Relaxed structures from a DFT study of the reaction SiH3Cl(g) → SiH3* + Cl* (dissociative adsorption; the two halves go to facing atoms of two dimer rows) at whichever two nearby dimer atoms give the lowest path (bare Ge and bare Ge) on clean Ge(001)-2×1

They can include metastable forms and reference structures, such as a clean host or a free molecule. Learned potentials proposed many of the starting structures, and made any amorphous part.

A slab (ClGe112H35Si), relaxed in r2SCAN+rVV10 with the first 64 atoms held:
149
Lattice="16.001 0 0 0 16.001 0 0 0 27.5" pbc="T T F"
H 2 0.829 6
H 6 0.829 6
H 10.001 0.829 6
H 14.001 0.829 6
H 2 3.171 6
H 6 3.171 6
H 10.001 3.171 6
H 14.001 3.171 6
H 2 4.829 6
H 6 4.829 6
H 10.001 4.829 6
H 14.001 4.829 6
H 2 7.171 6
H 6 7.171 6
H 10.001 7.171 6
H 14.001 7.171 6
H 2 8.83 6
H 6 8.83 6
H 10.001 8.83 6
H 14.001 8.83 6
H 2 11.172 6
H 6 11.172 6
H 10.001 11.172 6
H 14.001 11.172 6
H 2 12.83 6
H 6 12.83 6
H 10.001 12.83 6
H 14.001 12.83 6
H 2 15.172 6
H 6 15.172 6
H 10.001 15.172 6
H 14.001 15.172 6
Ge 2 2 7
Ge 6 2 7
Ge 10.001 2 7
Ge 14.001 2 7
Ge 2 6 7
Ge 6 6 7
Ge 10.001 6 7
Ge 14.001 6 7
Ge 2 10.001 7
Ge 6 10.001 7
Ge 10.001 10.001 7
Ge 14.001 10.001 7
Ge 2 14.001 7
Ge 6 14.001 7
Ge 10.001 14.001 7
Ge 14.001 14.001 7
Ge 0 2 8.414
Ge 4 2 8.414
Ge 8.001 2 8.414
Ge 12.001 2 8.414
Ge 0 6 8.414
Ge 4 6 8.414
Ge 8.001 6 8.414
Ge 12.001 6 8.414
Ge 0 10.001 8.414
Ge 4 10.001 8.414
Ge 8.001 10.001 8.414
Ge 12.001 10.001 8.414
Ge 0 14.001 8.414
Ge 4 14.001 8.414
Ge 8.001 14.001 8.414
Ge 12.001 14.001 8.414
Ge 4.065 0 9.824
Ge 7.986 0.002 9.822
Ge 12.061 0 9.825
Ge 15.988 0 9.825
Ge 4.013 4 9.825
Ge 7.937 4 9.823
Ge 12.012 4 9.824
Ge 15.937 4 9.824
Ge 4.065 8.001 9.825
Ge 7.987 8 9.824
Ge 12.061 8.001 9.825
Ge 15.988 8.001 9.825
Ge 4.015 12.001 9.824
Ge 7.939 12 9.823
Ge 12.013 12 9.824
Ge 15.938 12.001 9.823
Ge 2.034 0.002 11.145
Ge 10.027 0.002 11.144
Ge 1.967 4.002 11.144
Ge 9.968 3.998 11.146
Ge 2.033 8.001 11.145
Ge 10.028 8.003 11.146
Ge 1.969 12.001 11.141
Ge 9.968 12.002 11.143
Ge 6.033 -0.002 11.33
Ge 14.031 0 11.328
Ge 5.971 3.999 11.329
Ge 13.969 3.999 11.33
Ge 6.032 8.002 11.331
Ge 14.031 8 11.328
Ge 5.972 12.001 11.328
Ge 13.971 12.001 11.327
Ge 2 2.002 12.535
Ge 10.002 2 12.538
Ge 1.998 6.001 12.535
Ge 10 6 12.531
Ge 2.004 10.002 12.532
Ge 10.005 10.001 12.533
Ge 2.003 14 12.531
Ge 10.006 14.004 12.524
Ge 6.004 1.999 12.79
Ge 14 1.999 12.79
Ge 6.002 6 12.79
Ge 14 6 12.79
Ge 6.01 10.004 12.791
Ge 14.003 10 12.787
Ge 6.013 13.999 12.792
Ge 14 14 12.788
Ge 3.917 1.873 14.127
Ge 11.916 1.864 14.133
Ge 0.086 2.129 14.128
Ge 8.089 2.126 14.133
Ge 0.085 5.871 14.131
Ge 8.088 5.867 14.127
Ge 3.915 6.131 14.126
Ge 11.912 6.123 14.126
Ge 3.919 9.875 14.125
Ge 11.908 9.868 14.111
Ge 0.09 10.131 14.123
Ge 8.097 10.142 14.132
Ge 0.087 13.875 14.123
Ge 8.103 13.86 14.13
Ge 3.92 14.133 14.124
Ge 11.902 14.127 14.101
Ge 0.988 0 14.913
Ge 3.018 4.002 14.915
Ge 11.013 3.994 14.917
Ge 0.988 8.001 14.909
Ge 8.981 8.002 14.901
Ge 3.022 12.005 14.915
Ge 8.996 15.995 14.908
Ge 11.062 11.998 14.983
Ge 3.379 0.001 15.738
Ge 0.626 3.999 15.742
Ge 8.623 3.999 15.742
Ge 3.376 8.004 15.735
Ge 11.366 8 15.724
Ge 0.628 12.004 15.73
Ge 11.383 15.983 15.734
Ge 8.627 12.001 15.77
H 14.015 9.944 16.607
Cl 12.391 12.178 17.492
Si 13.569 10.502 17.9
H 12.726 9.553 18.65
H 14.701 10.992 18.711

A slab (ClGe112H35Si), relaxed in r2SCAN+rVV10 with the first 64 atoms held:
149
Lattice="16.001 0 0 0 16.001 0 0 0 27.5" pbc="T T F"
H 2 0.829 6
H 6 0.829 6
H 10.001 0.829 6
H 14.001 0.829 6
H 2 3.171 6
H 6 3.171 6
H 10.001 3.171 6
H 14.001 3.171 6
H 2 4.829 6
H 6 4.829 6
H 10.001 4.829 6
H 14.001 4.829 6
H 2 7.171 6
H 6 7.171 6
H 10.001 7.171 6
H 14.001 7.171 6
H 2 8.83 6
H 6 8.83 6
H 10.001 8.83 6
H 14.001 8.83 6
H 2 11.172 6
H 6 11.172 6
H 10.001 11.172 6
H 14.001 11.172 6
H 2 12.83 6
H 6 12.83 6
H 10.001 12.83 6
H 14.001 12.83 6
H 2 15.172 6
H 6 15.172 6
H 10.001 15.172 6
H 14.001 15.172 6
Ge 2 2 7
Ge 6 2 7
Ge 10.001 2 7
Ge 14.001 2 7
Ge 2 6 7
Ge 6 6 7
Ge 10.001 6 7
Ge 14.001 6 7
Ge 2 10.001 7
Ge 6 10.001 7
Ge 10.001 10.001 7
Ge 14.001 10.001 7
Ge 2 14.001 7
Ge 6 14.001 7
Ge 10.001 14.001 7
Ge 14.001 14.001 7
Ge 0 2 8.414
Ge 4 2 8.414
Ge 8.001 2 8.414
Ge 12.001 2 8.414
Ge 0 6 8.414
Ge 4 6 8.414
Ge 8.001 6 8.414
Ge 12.001 6 8.414
Ge 0 10.001 8.414
Ge 4 10.001 8.414
Ge 8.001 10.001 8.414
Ge 12.001 10.001 8.414
Ge 0 14.001 8.414
Ge 4 14.001 8.414
Ge 8.001 14.001 8.414
Ge 12.001 14.001 8.414
Ge 4.065 0 9.823
Ge 7.988 0.002 9.823
Ge 12.064 0 9.824
Ge 15.988 0 9.825
Ge 4.015 4 9.825
Ge 7.938 4 9.824
Ge 12.013 4 9.825
Ge 15.937 4 9.823
Ge 4.065 8.001 9.824
Ge 7.985 7.999 9.821
Ge 12.062 8.001 9.824
Ge 15.988 8.001 9.824
Ge 4.014 12 9.825
Ge 7.938 12.001 9.823
Ge 12.012 11.999 9.824
Ge 15.937 12.001 9.823
Ge 2.034 0 11.144
Ge 10.03 -0.001 11.143
Ge 1.968 4 11.142
Ge 9.968 3.997 11.147
Ge 2.034 8.001 11.144
Ge 10.027 7.999 11.141
Ge 1.967 12.001 11.143
Ge 9.968 11.997 11.145
Ge 6.032 0.002 11.328
Ge 5.972 4.002 11.331
Ge 13.971 3.998 11.328
Ge 6.033 8.003 11.33
Ge 14.031 8.001 11.328
Ge 5.972 12.002 11.329
Ge 13.97 12 11.329
Ge 14.031 15.999 11.33
Ge 2.002 2 12.534
Ge 10.002 1.997 12.539
Ge 2.003 6 12.531
Ge 10.003 6 12.53
Ge 2.001 10.001 12.535
Ge 10.006 9.991 12.53
Ge 2.002 14.001 12.533
Ge 10.011 14.002 12.525
Ge 6.004 2.002 12.79
Ge 14.001 1.998 12.79
Ge 6.006 6.003 12.792
Ge 14.005 5.999 12.786
Ge 6.01 10.003 12.792
Ge 14.001 10 12.789
Ge 6.007 14.003 12.787
Ge 14 13.999 12.792
Ge 3.916 1.873 14.127
Ge 11.918 1.864 14.134
Ge 0.087 2.128 14.126
Ge 8.088 2.135 14.134
Ge 0.089 5.87 14.124
Ge 8.096 5.881 14.128
Ge 3.916 6.132 14.126
Ge 11.919 6.126 14.121
Ge 3.918 9.875 14.126
Ge 11.903 9.868 14.106
Ge 0.085 10.13 14.129
Ge 8.097 10.143 14.134
Ge 0.087 13.87 14.128
Ge 8.098 13.879 14.115
Ge 3.918 14.133 14.126
Ge 11.904 14.13 14.112
Ge 0.988 -0.001 14.913
Ge 8.995 0.005 14.91
Ge 3.016 4.003 14.913
Ge 11.018 3.997 14.914
Ge 0.987 8.001 14.911
Ge 8.998 8.011 14.916
Ge 3.017 12.004 14.914
Ge 11.053 11.998 14.984
Ge 3.379 0.002 15.739
Ge 0.624 4 15.739
Ge 8.629 4.009 15.741
Ge 3.377 8.003 15.738
Ge 11.395 7.999 15.728
Ge 0.626 12 15.742
Ge 8.613 12.022 15.748
Ge 11.382 15.988 15.741
Cl 12.275 11.937 17.488
H 10.075 10.066 17.783
Si 10.922 10.874 18.678
H 10.139 11.869 19.435
H 11.748 10.035 19.568

A slab (ClGe112H35Si), relaxed in r2SCAN+rVV10 with the first 64 atoms held:
149
Lattice="16.001 0 0 0 16.001 0 0 0 27.5" pbc="T T F"
H 2 0.829 6
H 6 0.829 6
H 10.001 0.829 6
H 14.001 0.829 6
H 2 3.171 6
H 6 3.171 6
H 10.001 3.171 6
H 14.001 3.171 6
H 2 4.829 6
H 6 4.829 6
H 10.001 4.829 6
H 14.001 4.829 6
H 2 7.171 6
H 6 7.171 6
H 10.001 7.171 6
H 14.001 7.171 6
H 2 8.83 6
H 6 8.83 6
H 10.001 8.83 6
H 14.001 8.83 6
H 2 11.172 6
H 6 11.172 6
H 10.001 11.172 6
H 14.001 11.172 6
H 2 12.83 6
H 6 12.83 6
H 10.001 12.83 6
H 14.001 12.83 6
H 2 15.172 6
H 6 15.172 6
H 10.001 15.172 6
H 14.001 15.172 6
Ge 2 2 7
Ge 6 2 7
Ge 10.001 2 7
Ge 14.001 2 7
Ge 2 6 7
Ge 6 6 7
Ge 10.001 6 7
Ge 14.001 6 7
Ge 2 10.001 7
Ge 6 10.001 7
Ge 10.001 10.001 7
Ge 14.001 10.001 7
Ge 2 14.001 7
Ge 6 14.001 7
Ge 10.001 14.001 7
Ge 14.001 14.001 7
Ge 0 2 8.414
Ge 4 2 8.414
Ge 8.001 2 8.414
Ge 12.001 2 8.414
Ge 0 6 8.414
Ge 4 6 8.414
Ge 8.001 6 8.414
Ge 12.001 6 8.414
Ge 0 10.001 8.414
Ge 4 10.001 8.414
Ge 8.001 10.001 8.414
Ge 12.001 10.001 8.414
Ge 0 14.001 8.414
Ge 4 14.001 8.414
Ge 8.001 14.001 8.414
Ge 12.001 14.001 8.414
Ge 4.064 0 9.824
Ge 7.989 0 9.825
Ge 12.062 0 9.825
Ge 15.987 0 9.825
Ge 4.013 4 9.824
Ge 7.939 4 9.824
Ge 12.015 3.998 9.822
Ge 15.937 4.001 9.824
Ge 4.063 8 9.824
Ge 7.988 8.001 9.823
Ge 12.062 8 9.823
Ge 15.988 8.001 9.825
Ge 4.013 12.001 9.825
Ge 7.939 12.001 9.824
Ge 12.016 12.002 9.822
Ge 15.937 12.001 9.824
Ge 2.032 0.001 11.144
Ge 10.032 -0.001 11.149
Ge 1.968 4.001 11.145
Ge 9.973 3.995 11.142
Ge 2.032 8.002 11.145
Ge 10.032 7.999 11.143
Ge 1.967 12 11.145
Ge 9.974 12.001 11.142
Ge 6.032 0 11.331
Ge 14.029 0 11.331
Ge 5.97 4.001 11.329
Ge 13.969 4.001 11.33
Ge 6.03 8.001 11.328
Ge 14.029 8.001 11.328
Ge 5.97 12.002 11.329
Ge 13.969 12.001 11.33
Ge 1.999 2.001 12.534
Ge 9.999 1.999 12.539
Ge 1.998 6.001 12.534
Ge 9.994 5.993 12.522
Ge 1.998 10.001 12.536
Ge 9.992 10.004 12.525
Ge 1.999 14.001 12.533
Ge 9.999 13.997 12.535
Ge 6.001 2.002 12.791
Ge 13.998 2.001 12.791
Ge 6 6.001 12.789
Ge 13.994 6.003 12.791
Ge 6 10.001 12.788
Ge 13.993 9.999 12.789
Ge 6.001 14.001 12.793
Ge 13.998 14.001 12.792
Ge 3.912 1.874 14.127
Ge 11.912 1.877 14.133
Ge 0.085 2.127 14.128
Ge 8.084 2.135 14.135
Ge 0.083 5.871 14.127
Ge 8.1 5.87 14.103
Ge 3.913 6.132 14.128
Ge 11.901 6.135 14.121
Ge 3.915 9.874 14.128
Ge 11.901 9.873 14.122
Ge 0.081 10.128 14.127
Ge 8.097 10.134 14.106
Ge 0.086 13.87 14.127
Ge 8.088 13.87 14.132
Ge 3.912 14.131 14.128
Ge 11.91 14.131 14.132
Ge 8.986 0.003 14.917
Ge 3.013 4.003 14.914
Ge 11.006 4.006 14.912
Ge 0.983 7.999 14.915
Ge 3.013 12.003 14.915
Ge 11.006 12.001 14.913
Ge 0.985 15.999 14.914
Ge 8.944 8.002 14.976
Ge 3.376 0.002 15.739
Ge 11.376 0.003 15.741
Ge 0.622 4 15.739
Ge 8.618 4.016 15.738
Ge 3.375 8.003 15.74
Ge 11.387 8.004 15.743
Ge 0.622 11.999 15.739
Ge 8.618 11.99 15.739
Cl 7.618 7.983 17.442
H 9.908 6.565 18.51
Si 9.159 7.792 18.839
H 9.991 9.005 18.75
H 8.481 7.687 20.148

A slab (ClGe112H37Si), relaxed in r2SCAN+rVV10 with the first 64 atoms held:
151
Lattice="16.001 0 0 0 16.001 0 0 0 27.5" pbc="T T F"
H 2 0.829 6
H 6 0.829 6
H 10.001 0.829 6
H 14.001 0.829 6
H 2 3.171 6
H 6 3.171 6
H 10.001 3.171 6
H 14.001 3.171 6
H 2 4.829 6
H 6 4.829 6
H 10.001 4.829 6
H 14.001 4.829 6
H 2 7.171 6
H 6 7.171 6
H 10.001 7.171 6
H 14.001 7.171 6
H 2 8.83 6
H 6 8.83 6
H 10.001 8.83 6
H 14.001 8.83 6
H 2 11.172 6
H 6 11.172 6
H 10.001 11.172 6
H 14.001 11.172 6
H 2 12.83 6
H 6 12.83 6
H 10.001 12.83 6
H 14.001 12.83 6
H 2 15.172 6
H 6 15.172 6
H 10.001 15.172 6
H 14.001 15.172 6
Ge 2 2 7
Ge 6 2 7
Ge 10.001 2 7
Ge 14.001 2 7
Ge 2 6 7
Ge 6 6 7
Ge 10.001 6 7
Ge 14.001 6 7
Ge 2 10.001 7
Ge 6 10.001 7
Ge 10.001 10.001 7
Ge 14.001 10.001 7
Ge 2 14.001 7
Ge 6 14.001 7
Ge 10.001 14.001 7
Ge 14.001 14.001 7
Ge 0 2 8.414
Ge 4 2 8.414
Ge 8.001 2 8.414
Ge 12.001 2 8.414
Ge 0 6 8.414
Ge 4 6 8.414
Ge 8.001 6 8.414
Ge 12.001 6 8.414
Ge 0 10.001 8.414
Ge 4 10.001 8.414
Ge 8.001 10.001 8.414
Ge 12.001 10.001 8.414
Ge 0 14.001 8.414
Ge 4 14.001 8.414
Ge 8.001 14.001 8.414
Ge 12.001 14.001 8.414
Ge 4.063 0 9.825
Ge 7.989 0.001 9.829
Ge 12.061 0 9.826
Ge 15.987 0.001 9.83
Ge 4.018 3.997 9.82
Ge 7.946 3.999 9.823
Ge 12.017 3.997 9.822
Ge 15.944 3.998 9.821
Ge 4.052 8 9.823
Ge 7.983 8.001 9.822
Ge 12.051 8 9.825
Ge 15.98 8.001 9.823
Ge 4.019 12.004 9.819
Ge 7.946 12.002 9.824
Ge 12.019 12.003 9.821
Ge 15.946 12.004 9.822
Ge 1.977 3.999 11.138
Ge 9.978 4 11.146
Ge 2.021 8.002 11.145
Ge 10.021 8 11.149
Ge 1.979 11.999 11.14
Ge 9.981 11.999 11.143
Ge 2.034 0 11.152
Ge 10.034 -0.001 11.155
Ge 6.028 0 11.334
Ge 14.025 0.001 11.335
Ge 5.973 3.998 11.323
Ge 13.975 4 11.325
Ge 6.02 8.001 11.324
Ge 14.018 8.001 11.328
Ge 5.973 12.004 11.323
Ge 13.977 12.003 11.324
Ge 1.992 2.005 12.538
Ge 9.993 2.003 12.544
Ge 1.956 5.991 12.508
Ge 9.962 5.993 12.522
Ge 1.962 10.009 12.515
Ge 9.965 10.008 12.52
Ge 1.994 13.996 12.536
Ge 9.994 13.995 12.539
Ge 5.997 2.003 12.793
Ge 13.993 2.005 12.794
Ge 6.019 5.995 12.781
Ge 14.028 5.995 12.786
Ge 6.02 10.006 12.78
Ge 14.028 10.008 12.785
Ge 5.998 13.998 12.794
Ge 13.993 13.998 12.795
Ge 3.909 1.863 14.134
Ge 11.907 1.865 14.141
Ge 0.077 2.131 14.134
Ge 8.077 2.135 14.141
Ge 0.118 5.908 14.121
Ge 8.103 5.879 14.123
Ge 3.895 6.036 14.057
Ge 11.909 6.024 14.072
Ge 3.902 9.961 14.069
Ge 11.91 9.982 14.071
Ge 0.118 10.092 14.121
Ge 8.105 10.131 14.118
Ge 0.079 13.869 14.132
Ge 8.082 13.869 14.137
Ge 3.908 14.135 14.133
Ge 11.906 14.141 14.138
Ge 0.98 -0.001 14.911
Ge 8.978 0.003 14.921
Ge 2.957 3.96 14.934
Ge 10.948 3.959 14.95
Ge 2.96 12.038 14.94
Ge 10.948 12.047 14.95
Ge 8.68 8.007 15.226
Ge 0.685 8 15.281
Ge 11.182 8.004 15.326
Ge 3.185 7.996 15.367
Ge 3.371 -0.001 15.743
Ge 0.573 4.019 15.737
Ge 0.572 11.982 15.737
Ge 11.369 0.002 15.753
Ge 8.565 4.014 15.764
Ge 8.564 11.992 15.763
H 0.21 7.999 16.748
H 11.709 8.004 16.767
Cl 7.985 8.029 17.312
Si 4.008 7.922 17.607
H 5.036 6.863 17.739
H 4.574 9.239 17.989
H 2.857 7.603 18.489

A slab (ClGe112H35Si), relaxed in r2SCAN+rVV10 with the first 64 atoms held:
149
Lattice="16.001 0 0 0 16.001 0 0 0 27.5" pbc="T T F"
H 2 0.829 6
H 6 0.829 6
H 10.001 0.829 6
H 14.001 0.829 6
H 2 3.171 6
H 6 3.171 6
H 10.001 3.171 6
H 14.001 3.171 6
H 2 4.829 6
H 6 4.829 6
H 10.001 4.829 6
H 14.001 4.829 6
H 2 7.171 6
H 6 7.171 6
H 10.001 7.171 6
H 14.001 7.171 6
H 2 8.83 6
H 6 8.83 6
H 10.001 8.83 6
H 14.001 8.83 6
H 2 11.172 6
H 6 11.172 6
H 10.001 11.172 6
H 14.001 11.172 6
H 2 12.83 6
H 6 12.83 6
H 10.001 12.83 6
H 14.001 12.83 6
H 2 15.172 6
H 6 15.172 6
H 10.001 15.172 6
H 14.001 15.172 6
Ge 2 2 7
Ge 6 2 7
Ge 10.001 2 7
Ge 14.001 2 7
Ge 2 6 7
Ge 6 6 7
Ge 10.001 6 7
Ge 14.001 6 7
Ge 2 10.001 7
Ge 6 10.001 7
Ge 10.001 10.001 7
Ge 14.001 10.001 7
Ge 2 14.001 7
Ge 6 14.001 7
Ge 10.001 14.001 7
Ge 14.001 14.001 7
Ge 0 2 8.414
Ge 4 2 8.414
Ge 8.001 2 8.414
Ge 12.001 2 8.414
Ge 0 6 8.414
Ge 4 6 8.414
Ge 8.001 6 8.414
Ge 12.001 6 8.414
Ge 0 10.001 8.414
Ge 4 10.001 8.414
Ge 8.001 10.001 8.414
Ge 12.001 10.001 8.414
Ge 0 14.001 8.414
Ge 4 14.001 8.414
Ge 8.001 14.001 8.414
Ge 12.001 14.001 8.414
Ge 4.063 0 9.824
Ge 7.987 0 9.829
Ge 12.063 0 9.824
Ge 15.988 0.001 9.827
Ge 4.015 3.997 9.82
Ge 7.944 4 9.824
Ge 12.016 3.998 9.823
Ge 15.948 3.998 9.823
Ge 4.05 8 9.825
Ge 7.979 8.001 9.824
Ge 12.052 8 9.826
Ge 15.982 8.001 9.823
Ge 4.015 12.004 9.819
Ge 7.945 12.001 9.823
Ge 12.018 12.003 9.821
Ge 15.95 12.003 9.824
Ge 2.034 0.001 11.148
Ge 1.975 4 11.148
Ge 9.978 4.002 11.149
Ge 10.019 7.999 11.149
Ge 9.981 11.998 11.145
Ge 10.034 0 11.151
Ge 2.019 8.002 11.15
Ge 1.978 11.999 11.15
Ge 6.026 0 11.334
Ge 14.028 0.001 11.331
Ge 5.97 3.995 11.32
Ge 13.976 3.995 11.321
Ge 6.017 8.001 11.329
Ge 14.02 8.001 11.328
Ge 5.97 12.007 11.319
Ge 13.977 12.008 11.32
Ge 1.994 2.001 12.538
Ge 9.994 2.001 12.541
Ge 1.963 6 12.522
Ge 9.949 6.002 12.531
Ge 1.972 10.001 12.531
Ge 9.953 10 12.526
Ge 1.995 14.002 12.534
Ge 9.994 13.997 12.537
Ge 5.994 2.002 12.792
Ge 13.996 2.002 12.791
Ge 6.012 5.989 12.78
Ge 14.03 5.994 12.781
Ge 6.012 10.012 12.778
Ge 14.029 10.01 12.779
Ge 5.994 13.999 12.794
Ge 13.997 14.001 12.792
Ge 3.908 1.857 14.136
Ge 11.91 1.863 14.135
Ge 0.078 2.127 14.131
Ge 8.077 2.134 14.136
Ge 0.106 5.904 14.126
Ge 8.087 5.872 14.128
Ge 3.901 6.033 14.072
Ge 11.92 6.034 14.074
Ge 3.91 9.961 14.088
Ge 11.92 9.974 14.071
Ge 0.105 10.099 14.126
Ge 8.091 10.136 14.119
Ge 0.082 13.875 14.128
Ge 8.081 13.869 14.133
Ge 3.906 14.138 14.133
Ge 11.91 14.145 14.134
Ge 0.981 0.001 14.917
Ge 8.979 0.002 14.915
Ge 2.955 3.955 14.929
Ge 10.96 3.961 14.934
Ge 2.957 12.039 14.936
Ge 10.958 12.048 14.932
Ge 8.659 8.007 15.218
Ge 0.664 8.002 15.297
Ge 3.174 7.993 15.376
Ge 11.189 8.004 15.357
Ge 11.369 0.003 15.747
Ge 0.574 4.011 15.732
Ge 0.573 11.992 15.732
Ge 8.575 4.007 15.76
Ge 8.574 11.996 15.758
Ge 3.371 15.998 15.751
Cl 7.935 8.032 17.295
Si 4.02 7.911 17.609
H 5.012 6.817 17.729
H 4.638 9.21 17.971
H 2.876 7.64 18.517

A slab (ClGe112H35Si), relaxed in r2SCAN+rVV10 with the first 64 atoms held:
149
Lattice="16.001 0 0 0 16.001 0 0 0 27.5" pbc="T T F"
H 2 0.829 6
H 6 0.829 6
H 10.001 0.829 6
H 14.001 0.829 6
H 2 3.171 6
H 6 3.171 6
H 10.001 3.171 6
H 14.001 3.171 6
H 2 4.829 6
H 6 4.829 6
H 10.001 4.829 6
H 14.001 4.829 6
H 2 7.171 6
H 6 7.171 6
H 10.001 7.171 6
H 14.001 7.171 6
H 2 8.83 6
H 6 8.83 6
H 10.001 8.83 6
H 14.001 8.83 6
H 2 11.172 6
H 6 11.172 6
H 10.001 11.172 6
H 14.001 11.172 6
H 2 12.83 6
H 6 12.83 6
H 10.001 12.83 6
H 14.001 12.83 6
H 2 15.172 6
H 6 15.172 6
H 10.001 15.172 6
H 14.001 15.172 6
Ge 2 2 7
Ge 6 2 7
Ge 10.001 2 7
Ge 14.001 2 7
Ge 2 6 7
Ge 6 6 7
Ge 10.001 6 7
Ge 14.001 6 7
Ge 2 10.001 7
Ge 6 10.001 7
Ge 10.001 10.001 7
Ge 14.001 10.001 7
Ge 2 14.001 7
Ge 6 14.001 7
Ge 10.001 14.001 7
Ge 14.001 14.001 7
Ge 0 2 8.414
Ge 4 2 8.414
Ge 8.001 2 8.414
Ge 12.001 2 8.414
Ge 0 6 8.414
Ge 4 6 8.414
Ge 8.001 6 8.414
Ge 12.001 6 8.414
Ge 0 10.001 8.414
Ge 4 10.001 8.414
Ge 8.001 10.001 8.414
Ge 12.001 10.001 8.414
Ge 0 14.001 8.414
Ge 4 14.001 8.414
Ge 8.001 14.001 8.414
Ge 12.001 14.001 8.414
Ge 4.05 0.003 9.816
Ge 7.98 0.002 9.818
Ge 15.981 0.001 9.823
Ge 4.019 4.001 9.831
Ge 7.946 4.001 9.831
Ge 12.013 3.996 9.828
Ge 15.938 4.001 9.824
Ge 4.054 7.997 9.82
Ge 7.981 8 9.822
Ge 12.051 8.005 9.834
Ge 15.98 8 9.826
Ge 4.013 12 9.822
Ge 7.959 11.999 9.823
Ge 12.038 12.001 9.814
Ge 15.942 12 9.824
Ge 12.057 15.998 9.826
Ge 2.024 0.003 11.143
Ge 10.014 0.004 11.145
Ge 1.968 4.004 11.146
Ge 2.027 7.998 11.144
Ge 1.972 11.998 11.148
Ge 10.003 11.984 11.133
Ge 9.976 4.006 11.163
Ge 10.008 7.99 11.161
Ge 6.018 0.021 11.311
Ge 14.028 0.002 11.331
Ge 5.979 4.013 11.34
Ge 13.972 4.006 11.329
Ge 6.02 7.978 11.318
Ge 14.026 7.999 11.332
Ge 5.984 11.996 11.311
Ge 13.981 11.996 11.336
Ge 2 2.001 12.534
Ge 2.001 6.002 12.54
Ge 2.001 9.997 12.538
Ge 10.064 10.008 12.535
Ge 2.001 14.004 12.529
Ge 10.075 13.985 12.502
Ge 10.012 1.993 12.551
Ge 9.98 5.994 12.555
Ge 5.954 14.01 12.744
Ge 5.996 2.006 12.793
Ge 14.005 2.005 12.787
Ge 6.023 6.005 12.823
Ge 13.984 6 12.796
Ge 5.967 9.991 12.755
Ge 13.99 9.992 12.798
Ge 14.008 14.005 12.789
Ge 8.059 14.056 14.046
Ge 3.909 1.878 14.13
Ge 11.928 1.897 14.142
Ge 0.087 2.133 14.129
Ge 8.078 2.18 14.144
Ge 0.078 5.873 14.125
Ge 8.126 5.92 14.144
Ge 3.919 6.138 14.133
Ge 11.906 6.17 14.14
Ge 3.912 9.859 14.137
Ge 8.069 9.891 14.055
Ge 11.912 9.855 14.143
Ge 0.083 10.123 14.123
Ge 0.092 13.873 14.125
Ge 3.904 14.137 14.133
Ge 11.919 14.111 14.116
Ge 0.986 0.003 14.916
Ge 9.09 0.101 14.924
Ge 3.012 4.011 14.916
Ge 11.005 4.032 14.91
Ge 0.985 7.997 14.917
Ge 3.019 11.996 14.91
Ge 8.955 11.974 14.886
Ge 8.923 7.946 15.332
Ge 11.422 11.995 15.283
Ge 3.379 0.009 15.749
Ge 0.621 4.005 15.741
Ge 8.625 4.038 15.745
Ge 0.629 11.996 15.733
Ge 11.461 15.993 15.736
Ge 3.379 7.995 15.761
Ge 11.454 8.013 15.816
Cl 7.855 8.067 17.261
Si 11.748 12.052 17.643
H 13.196 12.247 17.908
H 11.293 10.775 18.245
H 10.982 13.181 18.227
